Relaxed surfaces of Al7Ga2Mn8Sn (Cmcm)

Miller indices refer to the conventional cell with roughly a = 3.9 Å, b = 70.8 Å, c = 3.9 Å. A slab's termination, or an adsorbate's site, needn't be the most stable one. Unless it was free, the lattice is the bulk crystal's, which may come from another functional.

A (010) slab (14 Al, 4 Ga, 16 Mn and 2 Sn atoms), relaxed in r2SCAN:
36
Lattice="3.9013 0 0 0 3.9077 0 0 0 47.395" pbc="T T F"
Sn 0 0.977 7.085
Ga 1.951 0.977 9.201
Ga 0 2.931 9.201
Mn 0 0.977 11.006
Mn 1.951 2.931 11.058
Al 1.951 0.977 12.871
Al 0 2.931 12.87
Mn 0 0.977 14.704
Mn 1.951 2.931 14.685
Al 1.951 0.977 16.481
Al 0 2.931 16.481
Mn 0 0.977 18.272
Mn 1.951 2.931 18.291
Al 1.951 0.977 20.088
Al 0 2.931 20.088
Mn 0 0.977 21.899
Mn 1.951 2.931 21.894
Al 1.951 0.977 23.698
Al 0 2.931 23.698
Mn 0 0.977 25.501
Mn 1.951 2.931 25.496
Al 1.951 0.977 27.307
Al 0 2.931 27.307
Mn 0 0.977 29.104
Mn 1.951 2.931 29.123
Al 1.951 0.977 30.915
Al 0 2.931 30.915
Mn 0 0.977 32.71
Mn 1.951 2.931 32.691
Al 1.951 0.977 34.525
Al 0 2.931 34.524
Mn 0 0.977 36.337
Mn 1.951 2.931 36.389
Ga 1.951 0.977 38.194
Ga 0 2.931 38.193
Sn 1.951 2.931 40.31

A (191) slab (56 Al, 16 Ga, 64 Mn and 8 Sn atoms), relaxed in r2SCAN with the first 54 atoms held:
144
Lattice="5.5218 0 0 1.3599 37.6907 0 0 0 24.474" pbc="T T F"
Mn 0.673 15.107 10.455
Mn 3.434 15.104 10.454
Ga 2.042 36.127 10.483
Ga 4.803 36.11 10.477
Mn 0.678 7.384 10.683
Mn 3.439 7.369 10.678
Al 2.047 28.382 10.704
Al 4.808 28.383 10.704
Al 2.051 20.666 10.934
Al 4.812 20.665 10.934
Al 2.056 12.948 11.164
Al 4.817 12.949 11.164
Mn 6.186 33.947 11.184
Mn 3.425 33.962 11.19
Ga 2.06 5.221 11.39
Ga 4.821 5.204 11.384
Mn 3.429 26.227 11.413
Mn 6.19 26.224 11.412
Mn 0.673 18.514 11.645
Mn 3.434 18.514 11.645
Mn 0.678 10.807 11.878
Mn 3.439 10.807 11.878
Al 2.047 31.781 11.89
Al 4.808 31.78 11.89
Sn 3.443 2.758 11.992
Al 2.051 24.066 12.121
Al 4.812 24.065 12.121
Al 2.056 16.355 12.353
Al 4.817 16.356 12.353
Sn 6.186 37.663 12.482
Al 2.06 8.64 12.584
Al 4.821 8.641 12.584
Mn 3.429 29.614 12.596
Mn 6.19 29.613 12.596
Mn 3.434 21.907 12.829
Mn 6.195 21.907 12.829
Mn 0.678 14.193 13.061
Mn 3.439 14.197 13.062
Ga 2.047 35.2 13.084
Ga 4.808 35.217 13.09
Mn 0.682 6.459 13.284
Mn 3.443 6.474 13.29
Al 2.051 27.472 13.31
Al 4.812 27.472 13.31
Al 2.056 19.755 13.54
Al 4.817 19.756 13.54
Al 2.06 12.039 13.77
Al 4.821 12.038 13.77
Mn 3.429 33.036 13.791
Mn 6.19 33.052 13.796
Ga 2.065 4.294 13.991
Ga 4.826 4.311 13.997
Mn 3.434 25.314 14.019
Mn 6.195 25.317 14.02
Al 2.052 18.258 7.146
Al 4.814 18.258 7.146
Mn 3.424 31.499 7.348
Al 2.061 10.5 7.398
Al 4.811 10.501 7.399
Mn 6.183 31.495 7.353
Sn 4.666 1.595 7.632
Mn 3.43 23.766 7.603
Mn 6.192 23.767 7.602
Ga 4.758 36.844 7.629
Mn 0.674 16.059 7.791
Mn 3.433 16.06 7.79
Ga 2.027 36.986 7.821
Mn 0.677 8.305 8.005
Mn 3.433 8.285 7.982
Al 2.045 29.322 8.002
Al 4.806 29.32 8.002
Al 2.051 21.559 8.191
Al 4.812 21.56 8.191
Al 2.055 13.817 8.427
Al 4.815 13.817 8.426
Mn 3.401 34.839 8.507
Ga 2.085 6.167 8.64
Mn 6.175 34.837 8.551
Ga 4.783 6.19 8.655
Mn 3.427 27.137 8.704
Mn 6.189 27.133 8.701
Mn 3.432 19.474 8.998
Mn 6.194 19.475 8.998
Sn 0.641 3.812 9.249
Mn 0.674 11.757 9.264
Mn 3.437 11.764 9.271
Al 2.04 32.687 9.273
Al 4.8 32.69 9.27
Al 2.05 25.002 9.51
Al 4.809 25.002 9.51
Sn 2.206 0.94 9.72
Al 2.053 17.307 9.731
Al 4.814 17.307 9.731
Al 2.062 9.574 9.958
Al 4.812 9.571 9.959
Mn 3.425 30.516 10.025
Mn 6.187 30.515 10.023
Mn 3.431 22.808 10.23
Mn 6.192 22.808 10.23
Mn 0.676 17.612 14.244
Mn 3.437 17.613 14.244
Mn 0.682 9.905 14.449
Mn 3.441 9.906 14.451
Al 2.045 30.847 14.515
Al 4.817 30.85 14.515
Al 2.054 23.114 14.743
Al 4.815 23.114 14.743
Sn 0.542 1.791 14.753
Al 2.057 15.419 14.964
Al 4.819 15.419 14.964
Al 2.067 7.734 15.201
Al 4.829 7.731 15.204
Mn 3.433 28.664 15.209
Mn 6.192 28.657 15.202
Sn 3.467 36.609 15.225
Mn 3.435 20.946 15.476
Mn 6.196 20.947 15.476
Mn 0.68 13.283 15.77
Mn 3.44 13.288 15.773
Ga 4.846 34.231 15.819
Ga 2.022 34.253 15.834
Mn 3.454 5.584 15.923
Mn 0.706 5.582 15.967
Al 2.052 26.604 16.047
Al 4.814 26.604 16.048
Al 2.056 18.862 16.283
Al 4.817 18.861 16.283
Al 2.062 11.099 16.472
Al 4.823 11.101 16.472
Mn 3.43 32.116 16.469
Mn 6.196 32.136 16.492
Ga 2.081 3.435 16.653
Mn 3.433 24.361 16.684
Mn 6.196 24.361 16.684
Sn 3.603 1.135 16.842
Ga 4.871 3.576 16.843
Mn 0.677 16.655 16.871
Mn 3.437 16.654 16.871
Mn 0.683 8.922 17.126
Mn 3.446 8.926 17.121
Al 2.046 29.921 17.076
Al 4.818 29.92 17.075
Al 2.055 22.162 17.328
Al 4.815 22.163 17.328

A (021) slab (42 Al, 12 Ga, 48 Mn and 6 Sn atoms), relaxed in r2SCAN:
108
Lattice="3.9013 0 0 -1.9506 35.798 0 0 0 27.1416" pbc="T T F"
Ga 0 31.524 7.044
Mn 1.951 29.859 7.385
Al 0 28.124 7.569
Mn 1.951 26.382 7.775
Al 0 24.605 7.948
Mn 1.951 22.795 8.058
Al 0 20.997 8.29
Mn 1.951 19.196 8.423
Al 0 17.405 8.641
Sn 0 33.943 8.684
Mn 1.951 15.598 8.78
Al 0 13.796 9.011
Ga 1.951 31.902 9.042
Mn 1.951 11.961 9.153
Al 0 10.126 9.422
Mn 0 30.145 9.415
Al 1.951 28.336 9.559
Mn 1.951 8.31 9.65
Mn 0 26.532 9.775
Al 0 6.507 9.887
Al 1.951 24.761 9.906
Mn 1.951 4.707 10.118
Mn 0 22.987 10.078
Ga 0 2.948 10.223
Al 1.951 21.193 10.249
Sn 1.951 0.981 10.288
Mn 0 19.396 10.434
Al 1.951 17.602 10.603
Mn 0 15.804 10.786
Al 1.951 13.999 10.962
Ga 0 32.237 10.97
Mn 0 12.188 11.147
Mn 1.951 30.398 11.302
Al 1.951 10.396 11.357
Al 0 28.558 11.499
Mn 0 8.612 11.607
Mn 1.951 26.742 11.707
Al 1.951 6.752 11.816
Al 0 24.955 11.877
Mn 0 4.885 12.099
Mn 1.951 23.168 12.072
Al 0 21.385 12.23
Ga 1.951 3.064 12.27
Mn 1.951 19.593 12.424
Al 0 17.8 12.582
Sn 0 34.612 12.576
Mn 1.951 16.011 12.773
Al 0 14.209 12.932
Ga 1.951 32.512 12.932
Mn 1.951 12.42 13.135
Mn 0 30.645 13.157
Al 0 10.631 13.311
Al 1.951 28.8 13.414
Mn 1.951 8.836 13.526
Mn 0 26.962 13.615
Al 0 6.998 13.727
Al 1.951 25.167 13.829
Mn 1.951 5.152 13.986
Mn 0 23.378 14.005
Ga 0 3.285 14.212
Al 1.951 21.588 14.208
Mn 0 19.787 14.366
Sn 1.951 1.185 14.577
Al 1.951 17.998 14.557
Mn 0 16.206 14.715
Al 1.951 14.414 14.91
Ga 0 32.731 14.877
Mn 1.951 30.911 15.045
Mn 0 12.63 15.068
Al 1.951 10.844 15.264
Al 0 29.044 15.326
Mn 0 9.056 15.435
Mn 1.951 27.184 15.534
Al 1.951 7.241 15.643
Mn 0 5.402 15.84
Al 0 25.401 15.784
Mn 1.951 23.609 15.993
Ga 1.951 3.564 16.174
Al 0 21.799 16.177
Mn 1.951 19.994 16.353
Al 0 18.196 16.536
Mn 1.951 16.402 16.705
Al 0 14.606 16.89
Ga 1.951 32.844 16.923
Sn 0 34.811 16.865
Mn 0 31.087 17.027
Mn 1.951 12.812 17.062
Al 0 11.038 17.234
Al 1.951 29.287 17.256
Mn 1.951 9.268 17.367
Mn 0 27.486 17.491
Al 0 7.464 17.583
Mn 1.951 5.656 17.728
Al 1.951 25.67 17.719
Mn 0 23.835 17.987
Ga 0 3.899 18.101
Al 1.951 22 18.129
Mn 0 20.199 18.359
Sn 1.951 1.856 18.456
Al 1.951 18.393 18.499
Mn 0 16.602 18.717
Al 1.951 14.802 18.85
Mn 0 13.005 19.082
Al 1.951 11.195 19.193
Mn 0 9.419 19.367
Al 1.951 7.677 19.573
Mn 0 5.941 19.757
Ga 1.951 4.276 20.098

A (171) slab (56 Al, 16 Ga, 64 Mn and 8 Sn atoms, net moment 0.4 μB), relaxed in r2SCAN with the first 56 atoms held:
144
Lattice="5.5218 0 0 -1.3965 36.8728 0 0 0 24.7635" pbc="T T F"
Mn 0.678 6.98 10.662
Mn 3.439 6.964 10.658
Al 2.056 12.564 10.748
Al 4.817 12.564 10.748
Mn 0.673 18.149 10.834
Mn 3.434 18.15 10.834
Al -0.71 23.721 10.917
Al 2.051 23.721 10.917
Mn 0.668 29.288 10.998
Mn 3.429 29.289 10.998
Ga -0.714 34.913 11.095
Ga 2.047 34.896 11.09
Ga 2.06 4.871 11.52
Ga 4.821 4.854 11.515
Mn 0.678 10.478 11.612
Mn 3.439 10.479 11.612
Al 2.056 16.046 11.693
Al 4.817 16.046 11.694
Mn 0.673 21.617 11.776
Mn 3.434 21.618 11.776
Al -0.71 27.203 11.862
Al 2.051 27.203 11.862
Mn 3.429 32.787 11.948
Mn 0.668 32.803 11.953
Sn 3.443 2.458 12.295
Al 2.06 8.366 12.469
Al 4.821 8.368 12.469
Mn 0.678 13.94 12.552
Mn 3.439 13.943 12.553
Al -0.705 19.522 12.637
Al 2.056 19.522 12.637
Mn 0.673 25.104 12.723
Mn 3.434 25.1 12.722
Al -0.71 30.677 12.806
Al 2.051 30.676 12.805
Sn 3.429 36.586 12.98
Mn 0.682 6.241 13.322
Mn 3.443 6.256 13.326
Al 2.06 11.84 13.412
Al 4.821 11.84 13.412
Mn 0.678 17.426 13.499
Mn 3.439 17.426 13.498
Al -0.705 22.997 13.581
Al 2.056 22.997 13.581
Mn 0.673 28.565 13.663
Mn 3.434 28.565 13.663
Ga -0.71 34.172 13.755
Ga 2.051 34.189 13.76
Ga 2.065 4.131 14.179
Ga 4.826 4.148 14.184
Mn 0.682 9.755 14.276
Mn 3.443 9.755 14.276
Al 2.06 15.323 14.358
Al 4.821 15.323 14.358
Mn 0.678 20.894 14.44
Mn 3.439 20.894 14.44
Al 2.06 9.841 7.158
Al 4.813 9.844 7.158
Mn 0.675 15.412 7.209
Mn 3.435 15.41 7.211
Al -0.709 21.049 7.297
Al 2.053 21.049 7.297
Mn 0.667 26.586 7.387
Mn 3.429 26.594 7.39
Al -0.737 32.149 7.497
Al 2.037 32.159 7.484
Mn 0.678 7.697 7.935
Mn 3.434 7.677 7.913
Sn 4.565 0.922 8.04
Al 2.057 13.257 7.957
Al 4.816 13.256 7.956
Mn 0.672 18.874 8.027
Mn 3.434 18.872 8.027
Al -0.711 24.427 8.129
Al 2.05 24.427 8.129
Mn 0.657 29.965 8.143
Mn 3.415 29.96 8.144
Ga 1.978 35.313 8.067
Ga -0.73 35.6 8.438
Ga 2.084 5.601 8.726
Ga 4.787 5.623 8.729
Mn 0.675 11.248 8.919
Mn 3.437 11.255 8.925
Al 2.054 16.798 9.014
Al 4.815 16.798 9.014
Mn 0.671 22.377 9.064
Mn 3.432 22.377 9.065
Al -0.714 27.935 9.2
Al 2.044 27.933 9.2
Mn 0.635 33.546 9.278
Mn 3.414 33.532 9.308
Sn 0.646 3.287 9.501
Al 2.062 9.117 9.785
Al 4.814 9.115 9.785
Mn 0.675 14.656 9.902
Mn 3.436 14.655 9.9
Al -0.708 20.257 9.929
Al 2.053 20.257 9.93
Mn 0.668 25.816 10.078
Mn 3.43 25.815 10.076
Al -0.719 31.38 10.093
Al 2.038 31.386 10.089
Sn 2.286 0.53 10.184
Mn 3.444 32.062 14.538
Al -0.707 26.465 14.561
Al 2.055 26.463 14.56
Mn 0.679 32.06 14.561
Sn 0.553 1.678 15.125
Al 2.068 7.637 15.168
Al 4.831 7.634 15.171
Mn 0.681 13.19 15.237
Mn 3.441 13.195 15.23
Al -0.702 18.756 15.326
Al 2.058 18.756 15.326
Mn 0.676 24.337 15.432
Mn 3.436 24.335 15.434
Al -0.708 29.944 15.493
Al 2.061 29.947 15.493
Sn 0.699 35.693 15.812
Mn 3.457 5.539 16.012
Mn 0.71 5.543 16.068
Al 2.063 11.171 16.205
Al 4.823 11.174 16.205
Mn 0.679 16.673 16.292
Mn 3.44 16.673 16.292
Al -0.704 22.294 16.374
Al 2.057 22.294 16.373
Mn 0.676 27.855 16.436
Mn 3.436 27.857 16.44
Ga -0.742 33.373 16.522
Ga 2.099 33.353 16.508
Ga 2.089 3.45 16.896
Mn 0.683 9.028 16.968
Mn 3.446 9.029 16.963
Al 2.061 14.498 17.005
Al 4.821 14.498 17.005
Ga 4.873 3.612 17.082
Mn 0.677 20.145 17.129
Mn 3.438 20.144 17.128
Sn 3.618 1.166 17.221
Al -0.705 25.696 17.193
Al 2.056 25.696 17.194
Mn 0.676 31.308 17.299
Mn 3.441 31.323 17.291

A (171) slab (56 Al, 16 Ga, 64 Mn and 8 Sn atoms), relaxed in r2SCAN with the first 52 atoms held:
144
Lattice="5.5218 0 0 -1.3965 36.8728 0 0 0 24.5177" pbc="T T F"
Mn 0.65 35.697 10.242
Mn 3.411 35.681 10.238
Sn 3.425 5.352 10.584
Al 2.042 11.26 10.758
Al 4.803 11.262 10.759
Mn 0.659 16.834 10.841
Mn 3.42 16.837 10.842
Al -0.723 22.416 10.927
Al 2.037 22.416 10.927
Mn 0.655 27.998 11.012
Mn 3.416 27.995 11.011
Al -0.728 33.571 11.095
Al 2.033 33.57 11.095
Sn 4.808 2.607 11.269
Mn 0.664 9.135 11.611
Mn 3.425 9.15 11.616
Al 2.042 14.735 11.702
Al 4.803 14.734 11.702
Mn 0.659 20.32 11.788
Mn 3.42 20.32 11.788
Al -0.723 25.891 11.87
Al 2.037 25.891 11.87
Ga 0.668 0.193 12.044
Ga 3.429 0.211 12.049
Mn 0.655 31.459 11.952
Mn 3.416 31.459 11.952
Ga 2.047 7.025 12.469
Ga 4.808 7.042 12.474
Mn 0.664 12.649 12.566
Mn 3.425 12.649 12.566
Al 2.042 18.217 12.647
Al 4.803 18.217 12.647
Mn 0.659 23.789 12.73
Mn 3.42 23.788 12.73
Al -0.723 29.374 12.816
Al 2.037 29.374 12.816
Mn 0.655 34.958 12.902
Mn 3.416 34.973 12.906
Sn 0.668 4.628 13.248
Al 2.047 10.538 13.423
Al 4.808 10.537 13.423
Mn 0.664 16.114 13.507
Mn 3.425 16.11 13.506
Al -0.719 21.692 13.591
Al 2.042 21.692 13.591
Mn 0.659 27.271 13.676
Mn 3.42 27.274 13.676
Al -0.723 32.847 13.759
Al 2.037 32.848 13.76
Sn 2.051 1.884 13.934
Mn 0.668 8.427 14.28
Mn 3.429 8.411 14.276
Ga 2.11 8.544 7.145
Ga 4.769 8.604 7.126
Mn 0.663 14.096 7.215
Mn 3.425 14.096 7.215
Al -0.722 19.737 7.319
Al 2.039 19.737 7.319
Mn 0.656 25.267 7.39
Mn 3.417 25.264 7.389
Al -0.731 30.89 7.486
Al 2.031 30.891 7.486
Mn 0.636 36.327 7.546
Mn 3.371 36.314 7.544
Sn 0.702 6.138 7.884
Al 2.045 11.985 7.988
Al 4.806 11.98 7.987
Mn 0.66 17.559 8.046
Mn 3.42 17.56 8.049
Al -0.724 23.11 8.136
Al 2.038 23.11 8.136
Mn 0.653 28.714 8.201
Mn 3.414 28.716 8.202
Al -0.741 34.222 8.336
Al 2.019 34.217 8.338
Mn 0.672 9.911 8.893
Mn 3.424 9.925 8.924
Al 2.041 15.477 9.02
Al 4.803 15.477 9.021
Sn 1.735 3.356 9.058
Mn 0.658 21.073 9.083
Mn 3.419 21.073 9.083
Ga 0.607 0.864 9.231
Ga 3.397 0.989 9.209
Al -0.726 26.65 9.195
Al 2.036 26.651 9.195
Mn 0.648 32.185 9.27
Mn 3.41 32.184 9.269
Ga 2.042 7.774 9.765
Ga 4.809 7.77 9.757
Mn 0.662 13.374 9.933
Mn 3.424 13.375 9.933
Al 2.039 18.949 9.947
Al 4.801 18.949 9.947
Mn 0.656 24.511 10.077
Mn 3.417 24.51 10.076
Al -0.729 30.081 10.112
Al 2.034 30.081 10.111
Al 2.046 14.027 14.407
Al 4.809 14.027 14.406
Mn 0.662 19.598 14.441
Mn 3.423 19.597 14.441
Al -0.721 25.16 14.57
Al 2.04 25.159 14.57
Mn 0.656 30.733 14.584
Mn 3.417 30.734 14.584
Ga -0.729 36.339 14.761
Ga 2.037 36.334 14.753
Mn 0.67 11.925 15.249
Mn 3.432 11.923 15.248
Ga 2.078 6.247 15.308
Ga 4.869 6.371 15.287
Al 2.044 17.457 15.322
Al 4.806 17.458 15.322
Mn 0.661 23.035 15.435
Mn 3.422 23.035 15.435
Sn 3.74 3.88 15.461
Al -0.723 28.631 15.496
Al 2.038 28.632 15.498
Mn 0.656 34.183 15.594
Mn 3.408 34.198 15.624
Al 2.061 9.891 16.18
Al 4.821 9.886 16.181
Mn 0.666 15.393 16.317
Mn 3.427 15.395 16.318
Al -0.718 20.998 16.381
Al 2.042 20.997 16.381
Mn 0.66 26.548 16.469
Mn 3.42 26.55 16.471
Al -0.727 32.128 16.531
Al 2.035 32.124 16.529
Sn 4.773 1.097 16.635
Mn 0.708 7.794 16.973
Mn 3.444 7.781 16.971
Al 2.048 13.218 17.031
Al 4.811 13.218 17.032
Mn 0.662 18.843 17.129
Mn 3.423 18.84 17.128
Al -0.721 24.372 17.199
Al 2.041 24.371 17.199
Mn 0.655 30.013 17.303
Mn 3.417 30.013 17.303
Ga -0.689 35.502 17.392
Ga 1.969 35.564 17.373

A (151) slab (56 Al, 16 Ga, 64 Mn and 8 Sn atoms), relaxed in r2SCAN:
144
Lattice="5.5218 0 0 1.369 36.2473 0 0 0 25.157" pbc="T T F"
Al 2.069 12.218 7.015
Al 4.83 12.218 7.015
Mn 0.691 6.644 7.399
Mn 3.455 6.66 7.379
Mn 3.439 21.338 7.52
Mn 6.199 21.338 7.52
Al 2.065 15.807 7.75
Al 4.827 15.807 7.75
Mn 0.691 10.121 7.939
Mn 3.451 10.124 7.947
Al 2.038 30.266 7.95
Al 4.783 30.254 7.963
Mn 3.433 24.796 8.134
Mn 6.192 24.783 8.129
Sn 3.201 35.965 8.136
Ga 2.037 4.66 8.315
Ga 4.873 4.652 8.296
Ga 1.981 33.485 8.324
Al 2.061 19.235 8.382
Al 4.821 19.235 8.381
Mn 0.688 13.761 8.653
Mn 3.448 13.76 8.654
Mn 3.414 28.096 8.744
Mn 6.179 28.105 8.745
Ga 4.796 33.783 8.674
Sn 3.461 2.34 9.144
Al 2.069 8.143 9.088
Al 4.836 8.144 9.089
Al 2.056 22.807 9.246
Al 4.816 22.808 9.247
Mn 0.683 17.248 9.418
Mn 3.444 17.247 9.418
Mn 6.152 31.779 9.638
Al 2.07 11.687 9.694
Al 4.832 11.686 9.694
Mn 3.418 31.776 9.678
Al 2.045 26.138 9.937
Al 4.811 26.138 9.935
Mn 0.689 6.125 10.205
Mn 3.449 6.112 10.175
Mn 3.439 20.728 10.249
Sn 6.414 35.782 10.239
Mn 6.2 20.727 10.25
Al 2.066 15.208 10.437
Al 4.828 15.207 10.437
Al 2.036 29.663 10.59
Al 4.8 29.658 10.597
Mn 0.693 9.677 10.774
Mn 3.453 9.678 10.774
Ga 2.075 3.983 11.044
Ga 4.835 4.031 11.044
Mn 3.434 24.171 11.015
Mn 6.194 24.171 11.015
Al 2.062 18.689 11.192
Al 4.822 18.689 11.192
Ga 2.023 33.295 11.301
Mn 0.689 13.161 11.438
Mn 3.45 13.161 11.438
Ga 4.839 33.328 11.379
Mn 3.429 27.608 11.631
Mn 6.189 27.611 11.632
Al 2.08 7.657 11.846
Al 4.832 7.657 11.845
Al 2.057 22.154 11.994
Al 4.818 22.153 11.994
Sn 0.719 1.688 12.127
Mn 0.685 16.667 12.198
Mn 3.445 16.666 12.198
Mn 3.418 31.218 12.352
Mn 6.185 31.228 12.354
Al 2.073 11.143 12.455
Al 4.833 11.143 12.454
Al 2.052 25.631 12.704
Al 4.814 25.631 12.704
Mn 3.462 5.547 12.805
Mn 0.707 5.556 12.807
Mn 3.441 20.107 12.961
Mn 6.202 20.108 12.961
Sn 3.406 35.087 13.034
Al 2.068 14.62 13.165
Al 4.829 14.62 13.165
Al 2.045 29.117 13.312
Al 4.815 29.117 13.314
Mn 0.696 9.166 13.528
Mn 3.458 9.163 13.527
Mn 3.436 23.613 13.72
Mn 6.197 23.613 13.721
Ga 4.808 3.447 13.781
Ga 2.103 3.48 13.858
Al 2.063 18.085 13.967
Al 4.825 18.084 13.967
Mn 0.691 12.603 14.143
Mn 3.453 12.603 14.143
Ga 4.812 32.743 14.115
Ga 2.05 32.792 14.116
Mn 3.433 27.097 14.384
Mn 6.194 27.096 14.385
Al 2.089 7.111 14.569
Al 4.847 7.116 14.562
Al 2.059 21.566 14.722
Al 4.819 21.567 14.722
Sn 3.233 0.993 14.922
Mn 0.686 16.045 14.909
Mn 3.447 16.046 14.909
Mn 3.436 30.649 14.954
Mn 6.198 30.662 14.984
Al 2.081 10.636 15.221
Al 4.836 10.636 15.223
Mn 0.708 4.999 15.482
Mn 3.495 4.996 15.522
Al 2.055 25.087 15.465
Al 4.815 25.088 15.464
Mn 3.442 19.526 15.741
Mn 6.202 19.527 15.741
Al 2.069 13.966 15.913
Al 4.831 13.965 15.912
Sn 6.185 34.433 16.016
Al 2.056 28.631 16.07
Al 4.811 28.63 16.07
Mn 0.711 8.679 16.415
Mn 3.469 8.669 16.414
Ga 4.852 2.992 16.485
Mn 3.437 23.013 16.505
Mn 6.199 23.014 16.505
Ga 2.144 3.288 16.835
Al 2.064 17.538 16.777
Al 4.826 17.539 16.777
Ga 2.088 32.114 16.844
Ga 4.774 32.122 16.863
Sn 0.922 0.808 17.023
Mn 0.692 11.977 17.025
Mn 3.455 11.99 17.03
Al 2.087 6.509 17.209
Al 4.864 6.521 17.196
Mn 6.196 26.65 17.212
Mn 3.434 26.653 17.219
Al 2.06 20.967 17.409
Al 4.82 20.967 17.409
Mn 0.687 15.435 17.639
Mn 3.448 15.435 17.639
Mn 3.434 30.129 17.76
Mn 6.192 30.113 17.78
Al 2.056 24.556 18.143
Al 4.817 24.556 18.143

A (151) slab (56 Al, 16 Ga, 64 Mn and 8 Sn atoms, net moment 0.7 μB), relaxed in r2SCAN with the first 54 atoms held:
144
Lattice="5.5218 0 0 1.369 36.2473 0 0 0 24.8353" pbc="T T F"
Al 2.065 14.588 10.538
Al 4.826 14.588 10.538
Al 2.06 29.26 10.571
Al 4.821 29.261 10.571
Mn 0.687 9.029 10.865
Mn 3.448 9.03 10.866
Mn 3.443 23.693 10.897
Mn 6.204 23.697 10.898
Ga 2.07 3.431 11.186
Ga 4.83 3.413 11.182
Al 2.065 18.124 11.223
Al 4.826 18.124 11.223
Ga 2.06 32.834 11.264
Ga 4.821 32.817 11.261
Mn 0.687 12.551 11.548
Mn 3.448 12.554 11.549
Mn 3.443 27.218 11.581
Mn 6.204 27.218 11.581
Al 2.07 6.986 11.875
Al 4.83 6.987 11.876
Al 2.065 21.659 11.909
Al 4.826 21.659 11.909
Sn 3.452 1.081 12.136
Mn 0.687 16.097 12.236
Mn 3.448 16.096 12.236
Mn 3.443 30.793 12.275
Mn 6.204 30.777 12.271
Al 2.07 10.52 12.561
Al 4.83 10.52 12.561
Al 2.065 25.201 12.596
Al 4.826 25.202 12.596
Mn 0.691 4.929 12.882
Mn 3.452 4.945 12.885
Mn 3.448 19.625 12.921
Mn 6.209 19.625 12.921
Sn 6.204 34.641 13.021
Al 2.07 14.063 13.248
Al 4.83 14.063 13.248
Al 2.065 28.736 13.282
Al 4.826 28.734 13.281
Mn 0.691 8.504 13.576
Mn 3.452 8.504 13.576
Mn 3.448 23.171 13.609
Mn 6.209 23.168 13.608
Ga 2.074 2.887 13.893
Ga 4.835 2.905 13.896
Al 2.07 17.598 13.934
Al 4.83 17.598 13.934
Ga 2.065 32.291 13.971
Ga 4.826 32.308 13.975
Mn 0.691 12.028 14.259
Mn 3.452 12.025 14.259
Mn 3.448 26.692 14.292
Mn 6.209 26.692 14.291
Al 2.065 11.6 7.124
Al 4.827 11.601 7.124
Al 2.06 26.32 7.161
Al 4.817 26.318 7.16
Mn 0.686 6.007 7.445
Mn 3.441 5.991 7.458
Mn 3.444 20.708 7.486
Mn 6.205 20.709 7.486
Al 2.065 15.166 7.836
Al 4.826 15.166 7.836
Al 2.045 29.773 7.882
Al 4.818 29.781 7.87
Mn 3.447 9.509 8.044
Mn 3.44 24.203 8.032
Mn 6.201 24.205 8.037
Sn 5.962 35.524 8.012
Mn 0.685 9.51 8.051
Ga 4.762 33.046 8.249
Ga 2.104 4.002 8.378
Ga 4.785 4.023 8.39
Al 2.065 18.608 8.39
Al 4.825 18.608 8.39
Ga 2.045 33.346 8.58
Mn 0.685 13.136 8.764
Mn 3.447 13.136 8.762
Mn 3.437 27.747 8.847
Mn 6.197 27.739 8.845
Al 2.069 7.508 9.146
Al 4.823 7.505 9.145
Al 2.062 22.218 9.187
Al 4.824 22.217 9.186
Sn 0.673 1.731 9.263
Mn 0.685 16.637 9.477
Mn 3.445 16.637 9.476
Mn 3.413 31.32 9.522
Mn 6.197 31.312 9.561
Al 2.067 11.062 9.807
Al 4.828 11.063 9.807
Al 2.062 25.705 9.846
Al 4.82 25.705 9.847
Mn 0.684 5.471 10.229
Mn 3.445 20.152 10.226
Mn 6.206 20.152 10.225
Sn 3.671 35.262 10.163
Mn 3.441 5.477 10.253
Al 2.078 6.482 14.629
Al 4.844 6.477 14.633
Al 2.068 21.133 14.655
Al 4.828 21.132 14.655
Mn 0.689 15.563 14.947
Mn 3.45 15.564 14.948
Mn 3.45 30.246 14.939
Mn 6.214 30.235 14.92
Sn 0.463 0.476 14.997
Al 2.073 9.996 15.285
Al 4.839 9.997 15.285
Al 2.068 24.66 15.331
Al 4.828 24.659 15.332
Mn 0.725 4.384 15.61
Mn 3.466 4.396 15.567
Mn 3.449 19.084 15.668
Mn 6.21 19.083 15.669
Sn 3.472 34.006 15.88
Al 2.072 13.47 16.014
Al 4.832 13.471 16.015
Al 2.066 28.184 16.034
Al 4.833 28.187 16.036
Mn 0.701 8.036 16.471
Mn 3.466 8.044 16.474
Mn 3.449 22.648 16.455
Mn 6.209 22.646 16.453
Ga 2.097 2.394 16.593
Al 2.069 17.134 16.768
Al 4.83 17.133 16.767
Ga 2.033 31.742 16.774
Ga 4.872 31.725 16.77
Ga 4.894 2.696 16.92
Mn 0.693 11.427 17.04
Mn 3.452 11.417 17.037
Mn 3.449 26.137 17.06
Mn 6.208 26.135 17.064
Sn 3.706 0.224 17.171
Al 2.097 5.906 17.275
Al 4.842 5.897 17.287
Al 2.069 20.533 17.339
Al 4.829 20.532 17.339
Mn 0.69 15.049 17.665
Mn 3.451 15.049 17.665
Mn 3.45 29.741 17.703
Mn 6.216 29.755 17.693
